Relaxed structures from a DFT study of a Si vacancy near the interface of pseudomorphic Si0.5Ge0.5 on Si(001)

They can include metastable forms and reference structures, such as a clean host or a free molecule. Learned potentials proposed many of the starting structures, and made any amorphous part.

A periodic cell (Ge60Si179, charge -1, net moment 1 μB), relaxed in HSE06:
239
Lattice="12.174 0 0 0 12.174 0 0 0 33.1968" pbc="T T T"
Ge 7.909 0.592 0.701
Si 11.589 1.818 0.675
Si 3.041 3.025 0.741
Si 6.672 4.267 0.679
Ge 10.342 5.477 0.673
Ge 1.825 6.672 0.724
Si 5.463 7.968 0.689
Ge 9.121 9.157 0.712
Ge 0.627 10.304 0.706
Si 4.265 11.571 0.734
Ge 0.016 0.016 2.109
Si 3.648 1.208 2.116
Ge 7.248 2.452 2.116
Ge 11.004 3.633 2.098
Si 2.41 4.823 2.122
Ge 6.075 6.117 2.058
Si 1.222 8.494 2.143
Si 4.888 9.758 2.101
Si 8.479 10.952 2.135
Ge 9.79 7.315 2.153
Si 1.85 0.615 3.509
Si 5.439 1.79 3.522
Ge 9.137 3.043 3.518
Si 0.626 4.259 3.532
Ge 4.229 5.489 3.504
Ge 7.896 6.725 3.546
Ge 3.053 9.154 3.524
Si 6.677 10.351 3.512
Ge 10.316 11.552 3.518
Si 11.638 7.878 3.554
Ge 1.222 2.422 4.946
Ge 4.849 3.63 4.936
Si 0.031 6.055 4.92
Si 3.649 7.314 4.924
Si 7.276 8.559 4.917
Ge 10.986 9.708 4.94
Si 2.467 11.021 4.906
Si 6.075 12.156 4.889
Ge 9.722 1.216 4.993
Ge 8.489 4.855 4.976
Si 7.821 0.671 6.31
Ge 1.867 6.628 6.35
Ge 5.472 7.905 6.335
Si 4.247 11.657 6.277
Si 11.573 1.814 6.383
Si 3.056 2.982 6.363
Si 6.686 4.158 6.361
Ge 10.38 5.473 6.367
Ge 9.095 9.118 6.356
Ge 0.659 10.428 6.351
Si 10.927 3.601 7.744
Ge 1.221 8.514 7.747
Ge 4.852 9.837 7.699
Ge 8.536 11.066 7.725
Si 0.078 0.068 7.804
Ge 4.003 1.327 7.817
Si 6.973 2.309 7.757
Si 2.484 4.765 7.75
Ge 6.077 5.997 7.757
Si 9.699 7.291 7.77
Ge 8.96 3.005 9.019
Si 1.986 0.634 9.1
Si 7.87 6.778 9.13
Si 10.401 11.598 9.134
Ge 0.616 4.191 9.155
Si 4.335 5.132 9.171
Ge 11.525 7.906 9.183
Ge 3.085 9.072 9.189
Ge 6.606 10.695 9.17
Ge 9.701 1.232 10.539
Ge 8.471 4.902 10.499
Si 0.04 6.056 10.547
Ge 3.722 7.086 10.549
Ge 7.251 8.677 10.529
Si 10.911 9.781 10.537
Si 2.444 10.98 10.512
Ge 5.937 0.597 10.576
Si 1.308 2.367 10.56
Si 4.982 3.19 10.574
Ge 11.606 1.806 11.94
Ge 10.357 5.489 11.919
Si 1.841 6.602 11.945
Si 5.493 7.884 11.939
Si 9.106 9.225 11.935
Ge 0.601 10.377 11.906
Ge 4.225 11.652 11.944
Si 7.896 0.684 12.01
Si 3.081 2.997 11.972
Ge 6.664 4.188 11.967
Ge 9.679 7.356 13.326
Ge 1.233 8.479 13.298
Ge 4.888 9.739 13.307
Si 8.53 11.014 13.333
Si 3.606 1.235 13.408
Si 7.378 2.453 13.434
Ge 10.97 3.657 13.393
Si 2.458 4.827 13.35
Ge 6.059 6.081 13.395
Si 12.148 12.153 13.371
Si 0.65 4.272 14.746
Si 10.339 11.567 14.736
Ge 1.788 0.609 14.777
Ge 5.483 1.835 14.777
Si 9.139 3.081 14.814
Si 4.219 5.459 14.787
Si 7.915 6.662 14.775
Ge 11.543 7.954 14.763
Ge 3.063 9.087 14.769
Ge 6.728 10.378 14.757
Si 6.081 0.004 16.193
Ge 9.737 1.216 16.17
Ge 1.208 2.476 16.205
Si 4.869 3.677 16.175
Si 8.529 4.882 16.176
Ge 0.014 6.079 16.17
Si 3.655 7.259 16.183
Ge 7.317 8.493 16.179
Si 10.939 9.789 16.163
Ge 2.432 10.939 16.208
Si 6.697 4.276 17.533
Si 7.889 0.6 17.562
Si 11.554 1.835 17.595
Si 3.079 3.063 17.57
Si 10.334 5.471 17.561
Si 1.847 6.704 17.571
Si 5.455 7.895 17.558
Si 9.158 9.142 17.559
Si 0.567 10.348 17.57
Si 4.285 11.569 17.573
Si 12.17 0.005 18.934
Si 3.663 1.224 18.923
Si 7.298 2.445 18.905
Si 10.94 3.659 18.937
Si 2.444 4.876 18.931
Si 6.089 6.084 18.92
Si 9.753 7.309 18.916
Si 1.207 8.525 18.921
Si 4.869 9.73 18.919
Si 8.519 10.956 18.921
Si 1.831 0.613 20.28
Si 5.483 1.835 20.282
Si 9.115 3.046 20.286
Si 0.608 4.264 20.28
Si 4.267 5.481 20.29
Si 7.918 6.702 20.273
Si 11.568 7.907 20.289
Si 3.037 9.139 20.278
Si 6.696 10.338 20.28
Si 10.341 11.57 20.287
Si 6.089 0 21.634
Si 9.731 1.221 21.645
Si 1.216 2.437 21.639
Si 4.871 3.655 21.648
Si 8.517 4.877 21.641
Si 0.002 6.084 21.649
Si 3.651 7.311 21.64
Si 7.307 8.519 21.644
Si 10.955 9.74 21.641
Si 2.436 10.962 21.643
Si 7.909 0.606 23.003
Si 11.562 1.829 22.999
Si 3.041 3.046 23.001
Si 6.696 4.266 23.006
Si 10.346 5.477 23.002
Si 1.829 6.698 23.003
Si 5.478 7.915 23.001
Si 9.132 9.129 23.004
Si 0.607 10.352 23
Si 4.263 11.569 22.998
Si 12.171 0.003 24.361
Si 3.652 1.22 24.358
Si 7.304 2.435 24.361
Si 10.955 3.653 24.363
Si 2.435 4.871 24.362
Si 6.085 6.09 24.364
Si 9.74 7.303 24.363
Si 1.215 8.525 24.36
Si 4.871 9.742 24.358
Si 8.521 10.955 24.363
Si 1.825 0.614 25.717
Si 5.477 1.827 25.719
Si 9.13 3.041 25.723
Si 0.607 4.266 25.721
Si 4.26 5.477 25.722
Si 7.913 6.694 25.723
Si 11.565 7.916 25.723
Si 3.043 9.134 25.716
Si 6.694 10.346 25.721
Si 10.346 11.567 25.723
Si 6.086 0 27.078
Si 9.739 1.217 27.086
Si 1.218 2.44 27.08
Si 4.87 3.65 27.081
Si 8.52 4.865 27.083
Si 12.172 6.09 27.084
Si 3.648 7.305 27.075
Si 7.303 8.52 27.081
Si 10.954 9.742 27.084
Si 2.436 10.961 27.074
Si 7.908 0.609 28.441
Si 11.569 1.827 28.441
Si 3.045 3.046 28.441
Si 6.694 4.255 28.445
Si 10.346 5.476 28.442
Si 1.826 6.7 28.442
Si 5.474 7.906 28.433
Si 9.125 9.133 28.443
Si 0.613 10.354 28.435
Si 4.26 11.566 28.436
Si 0.013 0.004 29.801
Si 3.651 1.217 29.8
Si 7.297 2.428 29.809
Si 10.959 3.65 29.803
Si 2.439 4.874 29.8
Si 6.077 6.082 29.799
Si 9.728 7.302 29.798
Si 1.219 8.533 29.796
Si 4.869 9.734 29.787
Si 8.519 10.961 29.804
Si 11.56 7.918 31.141
Si 10.357 11.572 31.15
Si 1.839 0.604 31.174
Si 5.464 1.827 31.172
Si 9.129 3.037 31.159
Si 0.619 4.254 31.158
Si 4.257 5.479 31.174
Si 7.896 6.695 31.158
Si 3.05 9.133 31.157
Si 6.685 10.348 31.154
Si 9.765 1.219 32.519
Si 1.238 2.435 32.533
Si 4.844 3.648 32.543
Si 8.483 4.856 32.506
Si 0.004 6.094 32.484
Si 3.665 7.318 32.524
Si 7.279 8.523 32.514
Si 10.956 9.742 32.496
Si 2.474 10.954 32.531
Si 6.055 12.161 32.519

A periodic cell (Ge60Si179, charge -2), relaxed in HSE06:
239
Lattice="12.174 0 0 0 12.174 0 0 0 33.1968" pbc="T T T"
Ge 7.903 0.582 0.712
Si 11.583 1.808 0.693
Si 3.039 3.012 0.749
Si 6.667 4.254 0.688
Ge 10.334 5.466 0.682
Ge 1.832 6.66 0.737
Si 5.462 7.954 0.701
Ge 9.11 9.135 0.735
Ge 0.624 10.295 0.718
Si 4.263 11.561 0.743
Ge 0.015 0.006 2.126
Si 3.648 1.197 2.128
Ge 7.239 2.44 2.131
Ge 10.983 3.624 2.114
Si 2.412 4.806 2.134
Ge 6.07 6.1 2.072
Si 4.886 9.746 2.11
Si 8.472 10.941 2.148
Ge 9.768 7.285 2.183
Si 1.228 8.485 2.152
Si 1.853 0.605 3.526
Si 5.435 1.773 3.543
Ge 9.119 3.029 3.546
Si 0.614 4.252 3.531
Ge 4.231 5.464 3.524
Si 11.636 7.864 3.549
Ge 3.055 9.152 3.541
Si 6.673 10.333 3.526
Ge 10.31 11.54 3.532
Ge 7.878 6.671 3.593
Ge 1.201 2.419 4.945
Si 0.014 6.045 4.92
Si 3.646 7.298 4.927
Si 7.273 8.535 4.926
Ge 10.998 9.691 4.937
Si 2.49 11.025 4.937
Si 6.075 12.138 4.91
Ge 9.71 1.197 5.012
Ge 4.844 3.604 4.971
Ge 8.432 4.787 5.06
Si 7.829 0.615 6.34
Ge 1.845 6.641 6.345
Ge 5.467 7.88 6.34
Ge 9.116 9.077 6.345
Si 4.264 11.681 6.328
Si 11.564 1.807 6.387
Si 3.013 3.005 6.367
Ge 10.369 5.446 6.372
Ge 0.661 10.432 6.353
Si 6.636 4.037 6.494
Ge 4.886 9.826 7.707
Ge 8.56 10.991 7.727
Si 0.082 0.072 7.806
Ge 3.987 1.405 7.845
Si 10.922 3.587 7.754
Si 2.462 4.803 7.754
Ge 6.057 5.972 7.782
Si 9.705 7.263 7.774
Ge 1.222 8.527 7.752
Si 6.941 2.117 7.914
Ge 8.971 2.954 9.033
Si 1.979 0.682 9.1
Si 7.885 6.717 9.133
Si 10.413 11.584 9.131
Ge 0.602 4.208 9.157
Si 4.27 5.237 9.207
Ge 11.527 7.906 9.181
Ge 3.08 9.134 9.184
Ge 6.665 10.593 9.198
Ge 6.118 0.657 10.32
Si 4.857 3.273 10.489
Ge 8.462 4.85 10.501
Ge 7.286 8.596 10.526
Si 10.933 9.781 10.538
Si 2.473 11.043 10.502
Ge 9.741 1.21 10.557
Si 1.31 2.405 10.572
Si 0.029 6.066 10.554
Ge 3.692 7.175 10.552
Ge 4.343 11.758 11.805
Ge 11.626 1.816 11.945
Ge 6.592 4.178 11.913
Ge 10.343 5.485 11.915
Si 1.827 6.638 11.949
Si 5.495 7.901 11.943
Si 9.123 9.215 11.931
Ge 0.629 10.404 11.895
Si 7.907 0.655 11.977
Si 3.064 3.085 11.978
Ge 4.908 9.818 13.237
Si 3.644 1.272 13.336
Ge 9.686 7.356 13.328
Ge 1.235 8.511 13.299
Si 8.551 11.016 13.321
Si 7.362 2.45 13.375
Ge 10.969 3.664 13.392
Si 2.43 4.872 13.369
Ge 6.058 6.077 13.376
Si 12.167 12.166 13.369
Ge 1.836 0.622 14.732
Ge 3.097 9.122 14.73
Ge 6.734 10.395 14.735
Si 10.353 11.573 14.728
Ge 5.49 1.849 14.753
Si 9.114 3.087 14.778
Si 0.636 4.295 14.755
Si 4.22 5.477 14.782
Si 7.905 6.672 14.764
Ge 11.548 7.968 14.764
Ge 9.733 1.23 16.146
Si 6.087 0.019 16.174
Ge 1.225 2.479 16.178
Si 4.871 3.687 16.16
Si 8.525 4.888 16.158
Ge 0.009 6.096 16.178
Si 3.666 7.288 16.162
Ge 7.315 8.509 16.164
Si 10.944 9.802 16.163
Ge 2.448 10.956 16.185
Si 7.892 0.611 17.55
Si 6.697 4.285 17.522
Si 9.156 9.154 17.549
Si 11.56 1.843 17.567
Si 3.085 3.072 17.558
Si 10.325 5.48 17.554
Si 1.857 6.723 17.557
Si 5.46 7.909 17.55
Si 0.582 10.362 17.554
Si 4.294 11.581 17.561
Si 12.173 0.016 18.918
Si 3.667 1.233 18.913
Si 7.3 2.454 18.895
Si 10.946 3.664 18.92
Si 2.45 4.889 18.916
Si 6.09 6.094 18.91
Si 9.747 7.319 18.908
Si 1.214 8.538 18.912
Si 4.873 9.743 18.912
Si 8.52 10.967 18.912
Si 1.833 0.621 20.269
Si 5.487 1.841 20.276
Si 9.121 3.051 20.274
Si 0.612 4.273 20.266
Si 4.27 5.488 20.282
Si 7.917 6.71 20.268
Si 11.57 7.915 20.277
Si 3.042 9.147 20.273
Si 6.699 10.347 20.276
Si 10.345 11.577 20.276
Si 6.091 0.006 21.631
Si 9.734 1.226 21.637
Si 1.218 2.445 21.63
Si 4.873 3.661 21.643
Si 8.52 4.881 21.633
Si 0.004 6.091 21.639
Si 3.653 7.317 21.634
Si 7.307 8.526 21.64
Si 10.956 9.745 21.632
Si 2.436 10.97 21.636
Si 7.912 0.61 22.999
Si 11.565 1.833 22.993
Si 3.043 3.049 22.996
Si 6.699 4.269 23.001
Si 10.349 5.481 22.996
Si 1.829 6.701 22.998
Si 5.479 7.919 22.999
Si 9.134 9.133 22.999
Si 0.607 10.355 22.995
Si 4.264 11.573 22.995
Si 12.171 0.006 24.357
Si 3.651 1.223 24.357
Si 7.305 2.437 24.359
Si 10.956 3.655 24.359
Si 2.434 4.873 24.359
Si 6.086 6.091 24.362
Si 9.74 7.305 24.36
Si 1.215 8.527 24.357
Si 4.869 9.745 24.357
Si 8.521 10.958 24.361
Si 1.825 0.613 25.717
Si 5.478 1.827 25.718
Si 9.132 3.041 25.722
Si 0.607 4.264 25.721
Si 4.26 5.477 25.721
Si 7.915 6.694 25.722
Si 11.565 7.915 25.723
Si 3.042 9.133 25.716
Si 6.695 10.346 25.721
Si 10.347 11.567 25.723
Si 9.738 1.216 27.088
Si 1.216 2.437 27.083
Si 4.869 3.649 27.083
Si 8.52 4.864 27.084
Si 12.171 6.088 27.086
Si 3.646 7.304 27.077
Si 7.302 8.519 27.082
Si 10.953 9.74 27.086
Si 2.433 10.959 27.076
Si 6.084 12.172 27.08
Si 7.907 0.604 28.445
Si 11.568 1.822 28.448
Si 3.043 3.042 28.444
Si 6.694 4.251 28.447
Si 10.345 5.472 28.446
Si 1.825 6.697 28.446
Si 5.473 7.903 28.436
Si 9.125 9.128 28.447
Si 0.611 10.35 28.44
Si 4.258 11.562 28.44
Si 3.647 1.212 29.805
Si 7.295 2.422 29.814
Si 10.957 3.645 29.811
Si 2.436 4.869 29.806
Si 6.075 6.077 29.801
Si 9.727 7.296 29.805
Si 1.217 8.527 29.804
Si 4.867 9.728 29.792
Si 8.516 10.955 29.81
Si 0.008 12.17 29.811
Si 1.834 0.598 31.182
Si 5.462 1.819 31.177
Si 9.128 3.028 31.167
Si 0.617 4.247 31.168
Si 4.257 5.471 31.178
Si 7.893 6.687 31.164
Si 11.559 7.91 31.153
Si 3.049 9.125 31.164
Si 6.682 10.34 31.161
Si 10.352 11.56 31.164
Si 9.762 1.21 32.531
Si 1.232 2.427 32.545
Si 4.841 3.639 32.549
Si 8.477 4.846 32.512
Si 0.002 6.085 32.499
Si 3.666 7.308 32.531
Si 7.275 8.512 32.523
Si 10.948 9.727 32.516
Si 2.471 10.946 32.54
Si 6.051 12.153 32.526

A periodic cell (Ge60Si179, charge -2), relaxed in HSE06:
239
Lattice="12.174 0 0 0 12.174 0 0 0 33.1968" pbc="T T T"
Ge 7.881 0.589 0.72
Si 11.551 1.81 0.714
Si 6.648 4.252 0.697
Ge 10.309 5.454 0.704
Ge 1.806 6.654 0.732
Si 5.445 7.957 0.706
Ge 0.581 10.308 0.748
Si 3.017 3.011 0.757
Ge 9.088 9.128 0.75
Si 4.237 11.566 0.753
Si 3.62 1.2 2.145
Ge 7.212 2.441 2.148
Si 2.38 4.804 2.137
Ge 6.05 6.101 2.077
Si 1.194 8.473 2.146
Si 4.867 9.751 2.114
Ge 12.128 0.019 2.174
Ge 10.938 3.61 2.154
Ge 9.728 7.268 2.202
Si 8.454 10.948 2.15
Si 1.818 0.613 3.542
Si 0.586 4.249 3.544
Ge 4.203 5.467 3.514
Si 11.604 7.857 3.548
Ge 3.025 9.136 3.521
Si 6.66 10.347 3.52
Si 5.409 1.772 3.561
Ge 9.068 3.016 3.604
Ge 7.842 6.644 3.629
Ge 10.231 11.577 3.601
Si 12.143 6.039 4.925
Si 3.619 7.297 4.918
Si 7.263 8.55 4.911
Ge 10.972 9.692 4.926
Si 2.446 10.997 4.911
Si 6.082 12.145 4.924
Ge 1.153 2.42 4.977
Ge 4.824 3.623 4.97
Ge 9.557 1.205 5.149
Ge 8.354 4.754 5.136
Ge 1.813 6.641 6.33
Ge 5.454 7.903 6.305
Ge 9.107 9.084 6.338
Ge 0.634 10.427 6.343
Si 4.247 11.611 6.26
Si 11.5 1.811 6.415
Si 2.996 3.029 6.363
Ge 10.329 5.429 6.391
Si 7.621 0.716 6.561
Si 6.535 3.995 6.604
Ge 3.976 1.324 7.717
Ge 1.212 8.532 7.742
Ge 4.891 9.812 7.696
Ge 8.57 11.009 7.71
Si 0.098 0.08 7.796
Si 10.815 3.564 7.797
Si 2.428 4.824 7.758
Ge 6.038 6.032 7.752
Si 9.698 7.268 7.772
Si 6.408 2.152 8.332
Si 2.011 0.699 9.092
Ge 8.81 2.909 9.074
Ge 0.555 4.209 9.149
Si 7.901 6.666 9.128
Si 10.432 11.584 9.129
Si 4.227 5.426 9.178
Ge 11.528 7.906 9.177
Ge 3.067 9.177 9.165
Ge 6.743 10.4 9.176
Ge 6.246 0.333 10.3
Si 5.048 3.524 10.288
Ge 9.776 1.217 10.547
Si 1.357 2.433 10.54
Ge 8.536 4.849 10.52
Si 10.952 9.782 10.533
Si 2.481 11.063 10.49
Si 0.058 6.08 10.552
Ge 3.678 7.281 10.567
Ge 7.339 8.496 10.55
Si 3.226 3.079 11.811
Ge 4.371 11.729 11.786
Ge 11.678 1.823 11.927
Ge 6.655 4.246 11.919
Ge 10.396 5.503 11.928
Si 1.852 6.649 11.95
Si 9.158 9.203 11.938
Ge 0.65 10.404 11.891
Si 7.965 0.613 11.971
Si 5.519 7.9 11.955
Ge 4.947 9.816 13.239
Si 3.716 1.3 13.266
Si 7.375 2.442 13.325
Si 2.519 4.834 13.284
Ge 9.726 7.36 13.343
Ge 1.257 8.514 13.304
Si 8.595 11 13.337
Ge 11.012 3.663 13.379
Ge 6.085 6.093 13.401
Si 0.028 12.172 13.358
Ge 1.895 0.641 14.68
Ge 5.527 1.854 14.734
Si 9.136 3.077 14.738
Si 0.71 4.283 14.702
Ge 3.128 9.125 14.722
Ge 6.768 10.396 14.74
Si 10.398 11.572 14.73
Si 4.241 5.471 14.772
Si 7.94 6.682 14.77
Ge 11.58 7.975 14.776
Ge 9.756 1.234 16.13
Si 4.898 3.685 16.148
Si 8.553 4.875 16.137
Ge 0.062 6.079 16.146
Si 6.114 0.024 16.166
Ge 1.267 2.478 16.15
Si 3.688 7.286 16.152
Ge 7.343 8.512 16.171
Si 10.978 9.807 16.171
Ge 2.484 10.974 16.158
Si 7.918 0.615 17.541
Si 11.592 1.847 17.542
Si 3.113 3.07 17.548
Si 6.724 4.283 17.51
Si 10.364 5.469 17.523
Si 5.482 7.905 17.545
Si 0.62 10.375 17.543
Si 1.884 6.724 17.55
Si 9.184 9.16 17.552
Si 4.321 11.585 17.553
Si 0.021 0.023 18.906
Si 3.688 1.234 18.909
Si 7.321 2.454 18.889
Si 10.973 3.662 18.905
Si 2.474 4.887 18.908
Si 6.113 6.09 18.902
Si 9.777 7.31 18.889
Si 1.238 8.543 18.901
Si 4.891 9.742 18.904
Si 8.539 10.971 18.91
Si 1.851 0.625 20.264
Si 5.506 1.842 20.272
Si 9.144 3.053 20.264
Si 0.633 4.275 20.259
Si 4.291 5.486 20.277
Si 7.942 6.707 20.256
Si 11.591 7.917 20.265
Si 3.06 9.148 20.268
Si 6.715 10.348 20.27
Si 10.366 11.583 20.268
Si 6.102 0.005 21.628
Si 9.748 1.228 21.633
Si 1.232 2.447 21.627
Si 4.887 3.659 21.641
Si 8.536 4.879 21.626
Si 0.019 6.093 21.631
Si 3.668 7.316 21.629
Si 7.323 8.523 21.631
Si 10.968 9.746 21.624
Si 2.447 10.97 21.631
Si 7.923 0.611 22.996
Si 11.576 1.836 22.991
Si 3.054 3.05 22.995
Si 6.712 4.269 22.997
Si 10.361 5.484 22.991
Si 1.841 6.702 22.994
Si 5.492 7.918 22.994
Si 9.144 9.135 22.994
Si 0.617 10.355 22.99
Si 4.273 11.574 22.992
Si 0.001 0.005 24.355
Si 3.655 1.221 24.357
Si 7.31 2.437 24.358
Si 10.961 3.657 24.358
Si 2.439 4.873 24.359
Si 6.091 6.09 24.36
Si 9.745 7.306 24.358
Si 1.22 8.527 24.355
Si 4.874 9.743 24.354
Si 8.525 10.957 24.358
Si 1.826 0.612 25.718
Si 5.48 1.827 25.719
Si 9.135 3.042 25.721
Si 0.61 4.265 25.723
Si 4.263 5.477 25.722
Si 7.917 6.696 25.723
Si 11.567 7.916 25.722
Si 3.044 9.133 25.716
Si 6.696 10.348 25.72
Si 10.348 11.567 25.722
Si 9.734 1.215 27.088
Si 1.211 2.435 27.084
Si 4.865 3.648 27.085
Si 8.517 4.864 27.085
Si 12.168 6.088 27.088
Si 3.642 7.302 27.08
Si 7.296 8.519 27.085
Si 10.949 9.739 27.087
Si 2.428 10.957 27.079
Si 6.079 12.172 27.082
Si 7.9 0.605 28.446
Si 3.035 3.041 28.448
Si 6.689 4.252 28.449
Si 10.34 5.473 28.449
Si 5.465 7.905 28.443
Si 0.603 10.348 28.445
Si 4.249 11.563 28.445
Si 11.56 1.819 28.45
Si 1.818 6.696 28.451
Si 9.117 9.13 28.45
Si 3.631 1.211 29.813
Si 7.283 2.422 29.817
Si 10.945 3.643 29.812
Si 2.422 4.866 29.813
Si 6.065 6.076 29.806
Si 9.715 7.296 29.809
Si 1.203 8.524 29.812
Si 4.849 9.73 29.802
Si 8.503 10.956 29.814
Si 12.167 12.166 29.817
Si 1.814 0.598 31.193
Si 5.447 1.82 31.182
Si 9.114 3.028 31.17
Si 0.599 4.243 31.175
Si 4.244 5.47 31.183
Si 7.882 6.688 31.171
Si 11.542 7.907 31.162
Si 3.028 9.129 31.179
Si 6.666 10.343 31.168
Si 10.334 11.558 31.173
Si 9.741 1.211 32.538
Si 8.459 4.843 32.52
Si 12.148 6.075 32.507
Si 3.648 7.306 32.537
Si 7.258 8.515 32.529
Si 10.925 9.723 32.527
Si 6.03 12.156 32.534
Si 1.205 2.424 32.562
Si 4.822 3.638 32.557
Si 2.438 10.949 32.561
